Relaxed structures from a DFT study of N at the Σ27 (115)[1-10] symmetric tilt grain boundary in fcc Cu

They can include metastable forms and reference structures, such as a clean host or a free molecule. Learned potentials proposed many of the starting structures, and made any amorphous part.

A slab (Cu216N), relaxed in r2SCAN with the first 30 atoms held:
217
Lattice="7.5851 0 0 0 13.1378 0 0 0 37.52" pbc="T T F"
Cu 1.266 6.223 17.369
Cu 3.794 6.223 17.369
Cu 6.323 6.223 17.369
Cu 1.266 12.188 17.697
Cu 3.794 12.188 17.697
Cu 6.323 12.188 17.697
Cu 0.002 4.132 17.846
Cu 2.53 4.132 17.846
Cu 5.058 4.132 17.846
Cu 1.266 9.626 17.923
Cu 3.794 9.626 17.923
Cu 6.323 9.626 17.923
Cu 0.002 1.092 18.563
Cu 2.53 1.092 18.563
Cu 5.058 1.092 18.563
Cu 0.002 7.661 18.952
Cu 2.53 7.661 18.952
Cu 5.058 7.661 18.952
Cu 1.266 3.057 19.593
Cu 3.794 3.057 19.593
Cu 6.323 3.057 19.593
Cu 0.002 10.701 19.669
Cu 2.53 10.701 19.669
Cu 5.058 10.701 19.669
Cu 1.266 5.619 19.819
Cu 3.794 5.619 19.819
Cu 6.323 5.619 19.819
Cu 1.266 12.792 20.146
Cu 3.794 12.792 20.146
Cu 6.323 12.792 20.146
Cu 2.514 5.332 6.494
Cu 5.042 5.332 6.494
Cu 7.57 5.332 6.493
Cu 1.252 9.74 7.046
Cu 3.781 9.74 7.046
Cu 6.309 9.74 7.045
Cu 2.516 2.803 7.159
Cu 5.044 2.803 7.159
Cu 7.573 2.803 7.159
Cu 1.256 0.555 7.465
Cu 3.784 0.555 7.464
Cu 6.313 0.555 7.464
Cu 1.251 7.215 7.537
Cu 3.78 7.215 7.536
Cu 6.308 7.215 7.536
Cu 2.516 11.547 8.2
Cu 5.044 11.547 8.2
Cu 7.573 11.547 8.2
Cu 1.25 4.64 8.416
Cu 3.779 4.639 8.417
Cu 6.307 4.639 8.417
Cu 2.518 8.918 8.933
Cu 5.046 8.918 8.933
Cu 7.574 8.918 8.933
Cu 1.25 2.258 9.213
Cu 3.778 2.258 9.213
Cu 6.306 2.258 9.213
Cu 2.517 6.47 9.624
Cu 5.045 6.47 9.623
Cu 7.573 6.47 9.624
Cu 1.252 13.009 9.817
Cu 3.78 13.009 9.816
Cu 6.308 13.009 9.817
Cu 1.257 10.63 10.332
Cu 3.785 10.63 10.332
Cu 6.314 10.63 10.332
Cu 2.517 3.997 10.489
Cu 5.045 3.997 10.489
Cu 7.573 3.997 10.489
Cu 1.257 8.22 10.973
Cu 3.785 8.22 10.973
Cu 6.313 8.22 10.973
Cu 2.518 1.514 11.253
Cu 5.047 1.514 11.252
Cu 7.575 1.514 11.253
Cu 1.259 5.771 11.68
Cu 3.787 5.771 11.68
Cu 6.315 5.771 11.68
Cu 2.522 12.271 11.886
Cu 5.051 12.271 11.886
Cu 7.579 12.271 11.886
Cu 2.527 9.911 12.441
Cu 5.055 9.911 12.441
Cu 7.584 9.911 12.441
Cu 1.26 3.22 12.521
Cu 3.788 3.22 12.521
Cu 6.317 3.22 12.521
Cu -0.001 7.493 12.995
Cu 2.528 7.493 12.995
Cu 5.056 7.493 12.996
Cu 1.258 0.786 13.367
Cu 3.786 0.786 13.367
Cu 6.315 0.787 13.366
Cu 0.001 4.983 13.67
Cu 2.529 4.983 13.67
Cu 5.058 4.982 13.67
Cu 1.264 11.581 14.01
Cu 3.792 11.581 14.011
Cu 6.321 11.581 14.011
Cu 1.267 9.146 14.481
Cu 3.796 9.146 14.481
Cu 6.324 9.146 14.48
Cu 2.527 2.525 14.599
Cu 5.056 2.525 14.598
Cu 7.584 2.525 14.599
Cu 1.269 6.677 14.953
Cu 3.798 6.676 14.953
Cu 6.326 6.676 14.953
Cu 2.525 0.128 15.626
Cu 5.053 0.128 15.624
Cu 7.581 0.129 15.625
Cu 1.266 4.362 15.724
Cu 3.794 4.362 15.724
Cu 6.323 4.362 15.724
Cu 0.002 10.745 16.029
Cu 2.53 10.745 16.029
Cu 5.058 10.744 16.03
Cu 0.006 8.187 16.424
Cu 2.535 8.186 16.424
Cu 5.063 8.187 16.425
Cu 1.263 2.1 16.737
Cu 3.792 2.099 16.735
Cu 6.32 2.099 16.736
Cu 1.262 8.661 20.787
Cu 3.79 8.661 20.789
Cu 6.32 8.661 20.788
Cu 0.004 1.616 21.088
Cu 2.532 1.616 21.088
Cu 5.061 1.614 21.086
Cu 0 4.183 21.491
Cu 2.528 4.185 21.49
Cu 5.056 4.186 21.491
Cu 1.264 10.923 21.784
Cu 3.791 10.923 21.787
Cu 6.32 10.923 21.787
Cu 2.522 6.704 21.906
Cu 5.051 6.705 21.905
Cu 7.58 6.704 21.906
Cu 1.264 0.097 22.552
Cu 3.792 0.099 22.555
Cu 6.32 0.099 22.556
Cu 2.522 9.094 22.934
Cu 5.052 9.096 22.934
Cu 7.582 9.095 22.935
Cu 1.262 2.581 23.021
Cu 3.792 2.581 23.018
Cu 6.318 2.583 23.018
Cu 1.259 5.036 23.512
Cu 3.788 5.035 23.513
Cu 6.318 5.036 23.512
Cu 2.523 11.534 23.837
Cu 5.052 11.538 23.837
Cu 7.58 11.534 23.837
Cu 1.255 7.375 24.193
Cu 3.784 7.376 24.191
Cu 6.312 7.375 24.19
Cu 2.521 0.92 24.498
Cu 5.05 0.922 24.5
Cu 7.578 0.918 24.497
Cu 2.523 3.364 25.034
Cu 5.048 3.361 25.033
Cu 7.575 3.361 25.035
Cu 1.255 9.789 25.03
Cu 3.784 9.788 25.029
Cu 6.309 9.788 25.029
Cu 2.517 5.735 25.66
Cu 5.045 5.735 25.661
Cu 7.576 5.734 25.662
Cu 1.252 12.328 25.816
Cu 3.78 12.326 25.816
Cu 6.309 12.327 25.816
Cu 2.513 8.104 26.344
Cu 5.042 8.102 26.347
Cu 7.572 8.105 26.345
Cu 1.251 1.662 26.493
Cu 3.776 1.663 26.497
Cu 6.308 1.666 26.496
Cu 1.249 4.057 27.116
Cu 3.785 4.066 27.115
Cu 6.301 4.065 27.115
Cu 2.51 10.573 27.067
Cu 5.04 10.575 27.071
Cu 7.569 10.572 27.068
Cu 1.248 6.431 27.778
Cu 3.77 6.435 27.787
Cu 6.312 6.433 27.785
Cu 2.509 13.071 27.84
Cu 5.038 13.075 27.842
Cu 7.566 13.071 27.84
Cu 1.244 8.87 28.417
Cu 3.771 8.869 28.418
Cu 6.302 8.867 28.417
Cu 2.513 2.353 28.536
Cu 5.039 2.367 28.537
Cu 7.565 2.353 28.534
Cu 1.241 11.327 29.114
Cu 3.762 11.318 29.117
Cu 6.304 11.316 29.117
Cu 2.519 4.789 29.221
Cu 5.04 4.816 29.249
Cu 7.561 4.786 29.217
Cu 5.038 7.212 29.778
Cu 1.24 0.679 29.931
Cu 3.78 0.671 29.93
Cu 6.289 0.67 29.931
Cu 2.556 7.159 29.856
Cu 7.52 7.153 29.855
Cu 5.032 9.622 30.421
Cu 1.247 3.087 30.487
Cu 3.775 3.085 30.494
Cu 6.304 3.084 30.494
Cu 7.513 9.645 30.524
Cu 2.551 9.65 30.524
N 1.241 8.292 30.605
Cu 5.033 12.002 31.072
Cu 7.561 12.048 31.073
Cu 2.506 12.05 31.074

A slab (Cu216), relaxed in r2SCAN with the first 30 atoms held:
216
Lattice="7.5851 0 0 0 13.1378 0 0 0 37.52" pbc="T T F"
Cu 1.266 6.223 17.369
Cu 3.794 6.223 17.369
Cu 6.323 6.223 17.369
Cu 1.266 12.188 17.697
Cu 3.794 12.188 17.697
Cu 6.323 12.188 17.697
Cu 0.002 4.132 17.846
Cu 2.53 4.132 17.846
Cu 5.058 4.132 17.846
Cu 1.266 9.626 17.923
Cu 3.794 9.626 17.923
Cu 6.323 9.626 17.923
Cu 0.002 1.092 18.563
Cu 2.53 1.092 18.563
Cu 5.058 1.092 18.563
Cu 0.002 7.661 18.952
Cu 2.53 7.661 18.952
Cu 5.058 7.661 18.952
Cu 1.266 3.057 19.593
Cu 3.794 3.057 19.593
Cu 6.323 3.057 19.593
Cu 0.002 10.701 19.669
Cu 2.53 10.701 19.669
Cu 5.058 10.701 19.669
Cu 1.266 5.619 19.819
Cu 3.794 5.619 19.819
Cu 6.323 5.619 19.819
Cu 1.266 12.792 20.146
Cu 3.794 12.792 20.146
Cu 6.323 12.792 20.146
Cu 2.512 5.335 6.494
Cu 5.04 5.335 6.494
Cu 7.569 5.335 6.494
Cu 1.252 9.743 7.045
Cu 3.78 9.743 7.045
Cu 6.309 9.743 7.045
Cu 2.515 2.805 7.16
Cu 5.043 2.805 7.16
Cu 7.571 2.805 7.16
Cu 1.258 0.557 7.465
Cu 3.787 0.557 7.465
Cu 6.315 0.557 7.465
Cu 1.25 7.218 7.537
Cu 3.778 7.218 7.537
Cu 6.306 7.218 7.537
Cu 2.515 11.55 8.201
Cu 5.044 11.55 8.201
Cu 7.572 11.55 8.201
Cu 1.249 4.642 8.418
Cu 3.777 4.642 8.418
Cu 6.305 4.642 8.418
Cu 2.517 8.921 8.933
Cu 5.045 8.921 8.933
Cu 7.573 8.921 8.933
Cu 1.248 2.26 9.214
Cu 3.776 2.26 9.214
Cu 6.305 2.26 9.214
Cu 2.515 6.472 9.623
Cu 5.044 6.472 9.623
Cu 7.572 6.473 9.623
Cu 1.251 13.012 9.817
Cu 3.779 13.012 9.817
Cu 6.307 13.011 9.817
Cu 1.256 10.632 10.333
Cu 3.785 10.632 10.333
Cu 6.313 10.632 10.333
Cu 2.515 3.999 10.49
Cu 5.044 3.999 10.49
Cu 7.572 3.999 10.49
Cu 1.256 8.222 10.973
Cu 3.784 8.222 10.973
Cu 6.312 8.222 10.973
Cu 2.517 1.516 11.253
Cu 5.046 1.516 11.253
Cu 7.574 1.516 11.253
Cu 1.257 5.773 11.68
Cu 3.786 5.773 11.68
Cu 6.314 5.773 11.68
Cu 2.522 12.273 11.887
Cu 5.05 12.273 11.887
Cu 7.578 12.273 11.887
Cu 2.526 9.913 12.442
Cu 5.055 9.913 12.442
Cu 7.583 9.913 12.442
Cu 1.259 3.221 12.521
Cu 3.787 3.221 12.521
Cu 6.315 3.221 12.521
Cu 2.527 7.494 12.995
Cu 5.055 7.494 12.995
Cu 7.584 7.494 12.995
Cu 1.257 0.788 13.367
Cu 3.786 0.787 13.367
Cu 6.314 0.787 13.367
Cu 0 4.984 13.67
Cu 2.528 4.984 13.67
Cu 5.056 4.984 13.67
Cu 1.263 11.582 14.011
Cu 3.792 11.582 14.011
Cu 6.32 11.582 14.011
Cu 1.267 9.147 14.481
Cu 3.795 9.147 14.481
Cu 6.323 9.147 14.481
Cu 2.526 2.526 14.599
Cu 5.055 2.526 14.599
Cu 7.583 2.526 14.599
Cu 1.268 6.677 14.953
Cu 3.797 6.677 14.953
Cu 6.325 6.677 14.953
Cu 2.524 0.129 15.626
Cu 5.052 0.129 15.626
Cu 7.581 0.129 15.626
Cu 1.265 4.363 15.723
Cu 3.793 4.363 15.723
Cu 6.322 4.363 15.723
Cu 0.001 10.745 16.029
Cu 2.53 10.745 16.029
Cu 5.058 10.745 16.03
Cu 0.006 8.187 16.425
Cu 2.534 8.187 16.425
Cu 5.063 8.187 16.425
Cu 1.263 2.1 16.736
Cu 3.791 2.1 16.736
Cu 6.32 2.1 16.737
Cu 1.263 8.66 20.786
Cu 3.791 8.66 20.786
Cu 6.32 8.66 20.786
Cu 0.005 1.615 21.088
Cu 2.533 1.615 21.088
Cu 5.061 1.615 21.088
Cu 0.001 4.183 21.49
Cu 2.529 4.183 21.49
Cu 5.057 4.183 21.49
Cu 1.265 10.921 21.787
Cu 3.793 10.921 21.787
Cu 6.321 10.921 21.787
Cu 2.524 6.702 21.908
Cu 5.053 6.702 21.907
Cu 7.581 6.702 21.908
Cu 1.267 0.097 22.556
Cu 3.795 0.097 22.556
Cu 6.323 0.097 22.556
Cu 2.526 9.091 22.932
Cu 5.055 9.091 22.932
Cu 7.583 9.091 22.932
Cu 1.265 2.579 23.021
Cu 3.794 2.579 23.021
Cu 6.322 2.579 23.02
Cu 1.262 5.03 23.513
Cu 3.791 5.03 23.513
Cu 6.319 5.03 23.512
Cu 2.526 11.533 23.837
Cu 5.055 11.533 23.837
Cu 7.583 11.533 23.837
Cu 1.257 7.37 24.192
Cu 3.786 7.37 24.192
Cu 6.314 7.37 24.192
Cu 2.525 0.917 24.501
Cu 5.053 0.917 24.501
Cu 7.582 0.917 24.501
Cu 2.525 3.355 25.039
Cu 5.053 3.355 25.039
Cu 7.582 3.355 25.039
Cu 1.257 9.784 25.027
Cu 3.785 9.783 25.027
Cu 6.314 9.783 25.027
Cu 2.521 5.724 25.658
Cu 5.05 5.724 25.658
Cu 7.578 5.724 25.658
Cu 1.255 12.322 25.818
Cu 3.783 12.323 25.818
Cu 6.312 12.323 25.818
Cu 2.516 8.095 26.339
Cu 5.044 8.095 26.339
Cu 7.573 8.095 26.339
Cu 1.254 1.658 26.502
Cu 3.782 1.658 26.502
Cu 6.31 1.658 26.502
Cu 1.256 4.055 27.125
Cu 3.784 4.055 27.125
Cu 6.312 4.055 27.125
Cu 2.513 10.565 27.065
Cu 5.042 10.565 27.065
Cu 7.57 10.565 27.065
Cu 1.251 6.425 27.775
Cu 3.78 6.425 27.775
Cu 6.308 6.425 27.775
Cu 2.512 13.066 27.844
Cu 5.041 13.066 27.844
Cu 7.569 13.066 27.844
Cu 1.246 8.857 28.414
Cu 3.774 8.857 28.414
Cu 6.303 8.856 28.414
Cu 2.515 2.347 28.545
Cu 5.043 2.347 28.545
Cu 7.572 2.347 28.545
Cu 1.245 11.31 29.108
Cu 3.773 11.31 29.108
Cu 6.301 11.31 29.108
Cu 2.516 4.801 29.241
Cu 5.044 4.801 29.24
Cu 7.573 4.801 29.241
Cu 2.511 7.208 29.786
Cu 5.039 7.208 29.787
Cu 7.568 7.208 29.786
Cu 1.246 0.657 29.941
Cu 3.774 0.657 29.941
Cu 6.302 0.657 29.941
Cu 2.507 9.602 30.424
Cu 5.035 9.602 30.424
Cu 7.564 9.602 30.424
Cu 1.252 3.081 30.494
Cu 3.78 3.081 30.494
Cu 6.309 3.081 30.494
Cu 2.509 11.999 31.072
Cu 5.037 11.999 31.072
Cu 7.566 11.999 31.072

A slab (Cu216N), relaxed in r2SCAN with the first 30 atoms held:
217
Lattice="7.5851 0 0 0 13.1378 0 0 0 37.52" pbc="T T F"
Cu 1.266 6.223 17.369
Cu 3.794 6.223 17.369
Cu 6.323 6.223 17.369
Cu 1.266 12.188 17.697
Cu 3.794 12.188 17.697
Cu 6.323 12.188 17.697
Cu 0.002 4.132 17.846
Cu 2.53 4.132 17.846
Cu 5.058 4.132 17.846
Cu 1.266 9.626 17.923
Cu 3.794 9.626 17.923
Cu 6.323 9.626 17.923
Cu 0.002 1.092 18.563
Cu 2.53 1.092 18.563
Cu 5.058 1.092 18.563
Cu 0.002 7.661 18.952
Cu 2.53 7.661 18.952
Cu 5.058 7.661 18.952
Cu 1.266 3.057 19.593
Cu 3.794 3.057 19.593
Cu 6.323 3.057 19.593
Cu 0.002 10.701 19.669
Cu 2.53 10.701 19.669
Cu 5.058 10.701 19.669
Cu 1.266 5.619 19.819
Cu 3.794 5.619 19.819
Cu 6.323 5.619 19.819
Cu 1.266 12.792 20.146
Cu 3.794 12.792 20.146
Cu 6.323 12.792 20.146
Cu 7.571 5.17 6.447
Cu 2.528 5.252 6.472
Cu 5.026 5.251 6.471
N 7.57 8.49 6.895
Cu 1.312 9.817 7.013
Cu 6.242 9.814 7.012
Cu 3.778 9.798 7.054
Cu 2.511 2.784 7.158
Cu 5.045 2.784 7.158
Cu 7.57 2.761 7.169
Cu 1.272 7.155 7.418
Cu 6.288 7.152 7.421
Cu 1.257 0.549 7.472
Cu 6.303 0.548 7.473
Cu 3.779 0.563 7.475
Cu 3.78 7.174 7.535
Cu 2.516 11.569 8.216
Cu 5.038 11.572 8.211
Cu 7.568 11.583 8.22
Cu 1.252 4.638 8.415
Cu 3.777 4.634 8.425
Cu 6.302 4.637 8.416
Cu 2.53 8.916 8.932
Cu 5.031 8.915 8.933
Cu 7.573 8.902 8.947
Cu 1.251 2.257 9.225
Cu 3.777 2.265 9.219
Cu 6.303 2.258 9.226
Cu 2.505 6.476 9.601
Cu 5.053 6.474 9.602
Cu 7.572 6.464 9.611
Cu 1.25 13.014 9.833
Cu 3.777 13.027 9.836
Cu 6.303 13.015 9.833
Cu 1.256 10.627 10.325
Cu 3.784 10.638 10.343
Cu 6.311 10.626 10.325
Cu 2.517 4 10.496
Cu 5.042 4.001 10.496
Cu 7.572 4.001 10.49
Cu 1.257 8.223 10.979
Cu 3.784 8.219 10.97
Cu 6.312 8.223 10.979
Cu 2.513 1.52 11.264
Cu 5.045 1.522 11.266
Cu 7.573 1.518 11.264
Cu 1.258 5.781 11.67
Cu 3.785 5.781 11.669
Cu 6.313 5.78 11.67
Cu 2.518 12.272 11.896
Cu 5.048 12.274 11.897
Cu 7.575 12.272 11.891
Cu 2.525 9.911 12.443
Cu 5.053 9.911 12.443
Cu 7.582 9.913 12.436
Cu 1.255 3.229 12.525
Cu 3.785 3.221 12.527
Cu 6.316 3.227 12.525
Cu 2.528 7.494 13.001
Cu 5.053 7.494 13.001
Cu 7.583 7.493 13.001
Cu 1.256 0.789 13.375
Cu 3.784 0.787 13.376
Cu 6.311 0.788 13.374
Cu 2.527 4.989 13.664
Cu 5.056 4.99 13.665
Cu 7.584 4.995 13.667
Cu 1.26 11.58 14.013
Cu 3.788 11.582 14.013
Cu 6.318 11.58 14.012
Cu 1.263 9.148 14.479
Cu 3.794 9.148 14.481
Cu 6.325 9.148 14.478
Cu 2.524 2.527 14.6
Cu 5.054 2.529 14.601
Cu 7.582 2.529 14.599
Cu 1.27 6.679 14.956
Cu 3.795 6.676 14.958
Cu 6.322 6.678 14.956
Cu 2.523 0.128 15.628
Cu 5.053 0.13 15.629
Cu 7.58 0.13 15.627
Cu 1.265 4.365 15.722
Cu 3.793 4.364 15.72
Cu 6.322 4.364 15.722
Cu 0.001 10.745 16.033
Cu 2.529 10.744 16.029
Cu 5.057 10.744 16.029
Cu 0.005 8.187 16.426
Cu 2.533 8.189 16.422
Cu 5.063 8.189 16.422
Cu 1.263 2.102 16.737
Cu 3.791 2.1 16.736
Cu 6.32 2.101 16.736
Cu 1.263 8.668 20.779
Cu 3.791 8.669 20.779
Cu 6.32 8.668 20.779
Cu 0.007 1.618 21.091
Cu 2.535 1.618 21.092
Cu 5.063 1.617 21.091
Cu 0.001 4.175 21.486
Cu 2.529 4.176 21.486
Cu 5.059 4.175 21.485
Cu 1.265 10.932 21.791
Cu 3.794 10.932 21.791
Cu 6.322 10.932 21.791
Cu 2.524 6.698 21.889
Cu 5.053 6.698 21.889
Cu 7.581 6.698 21.89
Cu 1.271 0.108 22.561
Cu 3.799 0.108 22.562
Cu 6.328 0.108 22.561
Cu 2.527 9.095 22.917
Cu 5.055 9.095 22.916
Cu 7.584 9.095 22.916
Cu 1.268 2.578 23.035
Cu 3.796 2.578 23.033
Cu 6.325 2.578 23.035
Cu 1.264 5.013 23.504
Cu 3.792 5.013 23.503
Cu 6.321 5.013 23.504
Cu 0.002 11.553 23.845
Cu 2.53 11.553 23.845
Cu 5.059 11.553 23.845
Cu 1.258 7.356 24.147
Cu 3.787 7.357 24.146
Cu 6.315 7.356 24.147
Cu 0.001 0.925 24.519
Cu 2.529 0.925 24.519
Cu 5.057 0.925 24.519
Cu 1.261 9.79 24.994
Cu 3.789 9.791 24.994
Cu 6.317 9.79 24.994
Cu 2.528 3.344 25.073
Cu 5.056 3.344 25.073
Cu 7.584 3.344 25.073
Cu 2.523 5.704 25.627
Cu 5.051 5.704 25.627
Cu 7.579 5.704 25.627
Cu 1.26 12.342 25.834
Cu 3.788 12.342 25.835
Cu 6.316 12.342 25.834
Cu 2.519 8.085 26.26
Cu 5.047 8.085 26.261
Cu 7.576 8.085 26.261
Cu 1.258 1.654 26.541
Cu 3.786 1.653 26.542
Cu 6.314 1.654 26.541
Cu 2.518 10.568 27.025
Cu 5.046 10.568 27.025
Cu 7.575 10.568 27.024
Cu 1.258 4.063 27.182
Cu 3.787 4.063 27.182
Cu 6.315 4.063 27.182
Cu 1.252 6.443 27.697
Cu 3.78 6.442 27.697
Cu 6.309 6.443 27.697
Cu 2.518 13.041 27.89
Cu 5.046 13.041 27.891
Cu 7.575 13.041 27.89
Cu 1.251 8.829 28.3
Cu 3.779 8.829 28.3
Cu 6.307 8.829 28.3
Cu 2.519 2.351 28.581
Cu 5.047 2.351 28.581
Cu 7.576 2.351 28.581
Cu 1.251 11.211 29.097
Cu 3.78 11.21 29.097
Cu 6.309 11.211 29.097
Cu 2.517 4.981 29.314
Cu 5.046 4.981 29.314
Cu 7.574 4.981 29.314
Cu 1.253 0.648 29.977
Cu 3.781 0.648 29.978
Cu 6.309 0.648 29.977
Cu 1.26 7.126 30.049
Cu 3.788 7.126 30.049
Cu 6.317 7.126 30.049
Cu 2.517 9.373 30.354
Cu 5.046 9.373 30.354
Cu 7.574 9.373 30.354
Cu 1.254 3.174 30.468
Cu 3.782 3.174 30.468
Cu 6.311 3.174 30.468
Cu 2.515 11.902 31.02
Cu 5.043 11.903 31.02
Cu 7.572 11.902 31.02

A slab (Cu216N), relaxed in r2SCAN with the first 30 atoms held:
217
Lattice="7.5851 0 0 0 13.1378 0 0 0 37.52" pbc="T T F"
Cu 1.266 6.223 17.369
Cu 3.794 6.223 17.369
Cu 6.323 6.223 17.369
Cu 1.266 12.188 17.697
Cu 3.794 12.188 17.697
Cu 6.323 12.188 17.697
Cu 0.002 4.132 17.846
Cu 2.53 4.132 17.846
Cu 5.058 4.132 17.846
Cu 1.266 9.626 17.923
Cu 3.794 9.626 17.923
Cu 6.323 9.626 17.923
Cu 0.002 1.092 18.563
Cu 2.53 1.092 18.563
Cu 5.058 1.092 18.563
Cu 0.002 7.661 18.952
Cu 2.53 7.661 18.952
Cu 5.058 7.661 18.952
Cu 1.266 3.057 19.593
Cu 3.794 3.057 19.593
Cu 6.323 3.057 19.593
Cu 0.002 10.701 19.669
Cu 2.53 10.701 19.669
Cu 5.058 10.701 19.669
Cu 1.266 5.619 19.819
Cu 3.794 5.619 19.819
Cu 6.323 5.619 19.819
Cu 1.266 12.792 20.146
Cu 3.794 12.792 20.146
Cu 6.323 12.792 20.146
Cu 2.513 5.332 6.494
Cu 5.042 5.332 6.494
Cu 7.57 5.332 6.494
Cu 1.252 9.741 7.046
Cu 3.781 9.741 7.047
Cu 6.309 9.741 7.046
Cu 2.516 2.803 7.16
Cu 5.044 2.803 7.161
Cu 7.572 2.803 7.161
Cu 1.257 0.555 7.466
Cu 3.785 0.555 7.466
Cu 6.313 0.555 7.466
Cu 1.251 7.216 7.537
Cu 3.779 7.216 7.537
Cu 6.307 7.216 7.537
Cu 2.516 11.548 8.201
Cu 5.044 11.548 8.201
Cu 7.572 11.548 8.201
Cu 1.25 4.64 8.418
Cu 3.778 4.64 8.418
Cu 6.306 4.64 8.418
Cu 2.517 8.919 8.934
Cu 5.046 8.918 8.934
Cu 7.574 8.919 8.934
Cu 1.249 2.258 9.215
Cu 3.778 2.258 9.215
Cu 6.306 2.258 9.215
Cu 2.516 6.471 9.623
Cu 5.045 6.471 9.624
Cu 7.573 6.471 9.624
Cu 1.251 13.01 9.819
Cu 3.78 13.01 9.818
Cu 6.308 13.01 9.818
Cu 1.257 10.63 10.333
Cu 3.785 10.63 10.333
Cu 6.314 10.63 10.333
Cu 2.516 3.998 10.49
Cu 5.045 3.998 10.49
Cu 7.573 3.998 10.49
Cu 1.257 8.221 10.974
Cu 3.785 8.221 10.974
Cu 6.313 8.221 10.973
Cu 2.518 1.515 11.254
Cu 5.046 1.515 11.254
Cu 7.575 1.515 11.254
Cu 1.259 5.772 11.681
Cu 3.787 5.772 11.68
Cu 6.315 5.772 11.68
Cu 2.522 12.272 11.887
Cu 5.05 12.272 11.888
Cu 7.578 12.272 11.888
Cu 2.527 9.912 12.443
Cu 5.055 9.912 12.443
Cu 7.583 9.912 12.443
Cu 1.259 3.22 12.522
Cu 3.788 3.22 12.521
Cu 6.316 3.22 12.521
Cu -0.001 7.493 12.996
Cu 2.528 7.493 12.996
Cu 5.056 7.493 12.996
Cu 1.257 0.787 13.368
Cu 3.786 0.787 13.367
Cu 6.314 0.787 13.368
Cu 0.001 4.984 13.67
Cu 2.529 4.983 13.671
Cu 5.058 4.983 13.67
Cu 1.263 11.581 14.011
Cu 3.792 11.581 14.012
Cu 6.32 11.581 14.012
Cu 1.267 9.146 14.481
Cu 3.796 9.146 14.482
Cu 6.324 9.147 14.482
Cu 2.527 2.525 14.599
Cu 5.055 2.525 14.599
Cu 7.583 2.525 14.599
Cu 1.27 6.676 14.954
Cu 3.798 6.677 14.953
Cu 6.326 6.677 14.954
Cu 2.524 0.129 15.626
Cu 5.052 0.129 15.625
Cu 7.581 0.129 15.627
Cu 1.265 4.362 15.724
Cu 3.794 4.363 15.724
Cu 6.322 4.363 15.724
Cu 0.001 10.745 16.029
Cu 2.529 10.744 16.029
Cu 5.058 10.745 16.031
Cu 0.006 8.186 16.425
Cu 2.534 8.186 16.425
Cu 5.063 8.186 16.425
Cu 1.263 2.099 16.736
Cu 3.791 2.099 16.736
Cu 6.319 2.099 16.737
Cu 1.264 8.674 20.779
Cu 3.792 8.672 20.781
Cu 6.32 8.675 20.778
Cu 0.006 1.617 21.089
Cu 2.533 1.617 21.088
Cu 5.063 1.617 21.088
Cu 2.526 4.175 21.483
Cu 5.054 4.175 21.481
Cu 7.582 4.176 21.482
Cu 1.269 10.939 21.796
Cu 3.799 10.938 21.799
Cu 6.327 10.94 21.801
Cu 2.522 6.7 21.885
Cu 5.052 6.699 21.885
Cu 7.58 6.703 21.884
Cu 1.272 0.112 22.562
Cu 3.802 0.11 22.561
Cu 6.329 0.112 22.562
Cu 0.002 9.104 22.916
Cu 2.527 9.102 22.915
Cu 5.06 9.104 22.916
Cu 1.26 2.578 23.031
Cu 3.79 2.575 23.028
Cu 6.318 2.576 23.031
Cu 1.251 5.014 23.495
Cu 3.782 5.011 23.495
Cu 6.311 5.01 23.498
Cu 0.01 11.57 23.863
Cu 2.536 11.564 23.857
Cu 5.067 11.566 23.865
Cu 1.256 7.359 24.14
Cu 3.784 7.361 24.132
Cu 6.313 7.36 24.13
Cu 2.527 0.922 24.519
Cu 5.057 0.919 24.525
Cu 7.584 0.925 24.525
Cu 1.269 9.797 24.994
Cu 3.798 9.794 24.989
Cu 6.331 9.802 24.994
Cu 2.511 3.336 25.062
Cu 5.038 3.337 25.064
Cu 7.566 3.339 25.073
Cu 2.512 5.7 25.606
Cu 5.039 5.708 25.604
Cu 7.562 5.706 25.612
Cu 3.799 12.344 25.86
Cu 1.274 12.351 25.867
Cu 6.335 12.355 25.877
Cu 2.52 8.085 26.247
Cu 5.053 8.092 26.246
Cu 7.57 8.091 26.249
Cu 3.772 1.647 26.546
Cu 6.294 1.65 26.555
Cu 1.246 1.652 26.551
Cu 0.025 10.573 27.041
Cu 2.55 10.558 27.028
Cu 5.082 10.563 27.025
Cu 3.765 4.049 27.166
Cu 1.239 4.07 27.154
Cu 6.268 4.069 27.163
Cu 1.242 6.443 27.662
Cu 3.777 6.432 27.662
Cu 6.289 6.457 27.681
Cu 2.528 13.047 27.926
Cu 5.032 13.033 27.934
Cu 0.02 13.064 27.954
Cu 1.24 8.804 28.289
Cu 3.795 8.801 28.289
Cu 6.305 8.838 28.318
Cu 4.981 2.298 28.616
Cu 2.49 2.369 28.586
Cu 7.525 2.418 28.555
Cu 1.373 11.151 29.116
Cu 3.879 11.164 29.088
Cu 6.414 11.216 29.11
Cu 5.031 4.949 29.29
Cu 2.515 4.991 29.262
Cu 7.525 5 29.263
Cu 6.202 0.634 29.992
Cu 1.21 7.062 30.031
Cu 3.789 7.053 30.031
Cu 6.287 7.121 30.042
Cu 1.106 0.956 30.069
Cu 3.585 0.445 30.188
Cu 2.503 9.15 30.341
Cu 4.996 9.351 30.412
Cu 7.568 9.378 30.372
Cu 3.75 3.174 30.473
Cu 6.291 3.16 30.467
Cu 1.225 3.348 30.46
Cu 0.204 12.012 31.034
Cu 5.297 11.757 31.089
N 1.94 12.837 31.135
Cu 2.911 11.306 31.252
